Relaxed surfaces of SrZnF4 (Cmc21)

Miller indices refer to the conventional cell with roughly a = 4.0 Å, b = 14.3 Å, c = 5.6 Å. A slab's termination, or an adsorbate's site, needn't be the most stable one. Unless it was free, the lattice is the bulk crystal's, which may come from another functional.

A (010) slab (16 F, 4 Sr and 4 Zn atoms), relaxed in r2SCAN+rVV10:
24
Lattice="4.0105 0 0 0 5.5758 0 0 0 28.4846" pbc="T T F"
F 0 1.299 7.785
F 0 4.219 8.331
Sr 2.005 0.037 8.668
Zn 0 2.553 9.32
F 2.005 2.431 9.482
F 0 0.624 10.226
F 0 3.322 11.175
F 2.005 5.128 11.797
Zn 0 5.255 11.937
Sr 2.005 2.741 12.876
F 0 1.27 13.093
F 0 4.114 13.595
F 2.005 1.326 14.889
F 2.005 4.058 15.392
Sr 0 5.529 15.609
Zn 2.005 2.468 16.548
F 0 2.34 16.688
F 2.005 0.534 17.31
F 2.005 3.412 18.258
F 0 5.219 19.002
Zn 2.005 5.341 19.165
Sr 0 2.825 19.817
F 2.005 1.431 20.153
F 2.005 4.087 20.7

A (021) slab (24 F, 6 Sr and 6 Zn atoms), relaxed in r2SCAN+rVV10 with the first 12 atoms held:
36
Lattice="4.0105 0 0 -2.0052 9.1112 0 0 0 28.1823" pbc="T T F"
F 0 2.42 12.11
Zn 2.005 2.518 12.21
F 2.005 4.419 12.735
F 0 7.997 13.491
F 2.005 1.606 13.947
Sr 0 5.23 13.997
Sr 2.005 9.015 14.593
F 2.005 6.581 14.68
F 2.005 4.177 15.483
F 0 2.195 15.809
Zn 2.005 2.268 15.929
F 2.005 0.226 16.072
F 2.005 1.674 8.062
F 2.005 9 8.477
Zn 0 8.983 8.672
F 0 4.613 9.057
Sr 0 2.294 9.424
F 0 7.27 9.432
Sr 2.005 5.655 10.144
F 2.005 3.246 10.362
F 2.005 0.673 10.666
F 2.005 7.913 11.398
F 0 5.965 11.621
Zn 0 7.97 11.566
F 0 5.868 16.431
Zn 2.005 5.996 16.639
F 2.005 7.889 17.103
F 2.005 2.23 17.891
F 2.005 4.884 18.217
Sr 0 8.731 18.559
Sr 0 3.238 19.01
F 0 0.899 19.215
F 2.005 7.452 19.782
Zn 2.005 5.611 20.137
F 0 5.526 20.159
F 2.005 3.693 20.491

A (041) slab (32 F, 8 Sr and 8 Zn atoms), relaxed in r2SCAN+rVV10 with the first 20 atoms held:
48
Lattice="4.0105 0 0 -2.0052 13.2771 0 0 0 27.0313" pbc="T T F"
F 2.005 0.068 11.202
Zn 0 11.378 11.338
Sr 2.005 5.021 11.428
F 2.005 7.586 11.814
Zn 0 7.694 11.903
Sr 0 1.253 12.123
F 2.005 2.754 12.318
F 0 5.816 12.716
F 0 11.096 13.279
F 0 8.378 13.752
F 2.005 0.753 13.874
F 2.005 4.752 14.228
F 0 2.659 14.302
Zn 2.005 2.784 14.364
Sr 2.005 9.705 14.454
F 2.005 12.269 14.84
Zn 0 12.377 14.929
Sr 0 5.936 15.149
F 2.005 7.437 15.344
F 0 10.499 15.742
F 2.005 12.513 7.693
F 0 4.91 7.879
F 0 8.715 7.994
F 2.005 2.813 8.433
Zn 0 6.795 8.381
Sr 2.005 0.202 8.534
F 2.005 7.076 8.518
Zn 0 3.238 8.802
Sr 2.005 9.712 9.087
F 0 11.246 9.282
F 0 1.359 9.5
F 0 6.378 10.292
F 0 3.71 10.683
F 0 9.317 10.8
F 2.005 11.296 11.174
F 2.005 2.378 16.254
F 0 13.001 16.814
F 2.005 9.538 16.872
F 2.005 5.442 17.093
F 0 7.441 17.256
Zn 2.005 7.595 17.467
Sr 0 0.83 17.705
F 0 3.55 17.816
Zn 2.005 3.627 17.813
Sr 0 10.29 18.162
F 2.005 11.831 18.594
F 2.005 1.922 18.807
F 2.005 8.588 19.124

A (110) slab (24 F, 6 Sr and 6 Zn atoms), relaxed in r2SCAN+rVV10 with the first 16 atoms held:
36
Lattice="5.5758 0 0 0 7.4797 0 0 0 26.6978" pbc="T T F"
Zn 2.516 5.751 11.086
F 0.544 6.415 11.271
F 3.332 7.469 11.564
Zn 5.304 0.654 11.749
F 1.306 1.793 12.066
F 4.168 2.294 12.205
Sr 0.013 4.2 12.735
F 2.377 5.228 13.022
F 5.164 0.101 13.676
Sr 2.801 1.129 13.962
F 1.38 3.035 14.493
F 4.094 3.536 14.632
Zn 2.516 4.676 14.949
F 0.544 5.34 15.134
F 3.332 6.394 15.427
Zn 5.304 7.058 15.612
F 5.304 7.347 7.358
Zn 0.01 1.601 7.954
F 1.777 2.202 8.063
F 4.66 3.249 8.276
Sr 5.527 5.53 8.945
F 2.331 6.174 9.175
F 5.077 1.017 9.804
Sr 2.925 2.341 10.107
F 1.311 4.083 10.577
F 4.087 4.578 10.752
F 1.299 0.751 15.946
F 4.099 1.246 16.121
Sr 0.137 2.988 16.591
F 2.289 4.313 16.894
F 5.118 6.635 17.523
Sr 2.739 7.279 17.753
F 1.872 2.08 18.421
F 4.565 3.128 18.635
Zn 2.798 3.729 18.744
F 2.516 5.463 19.34
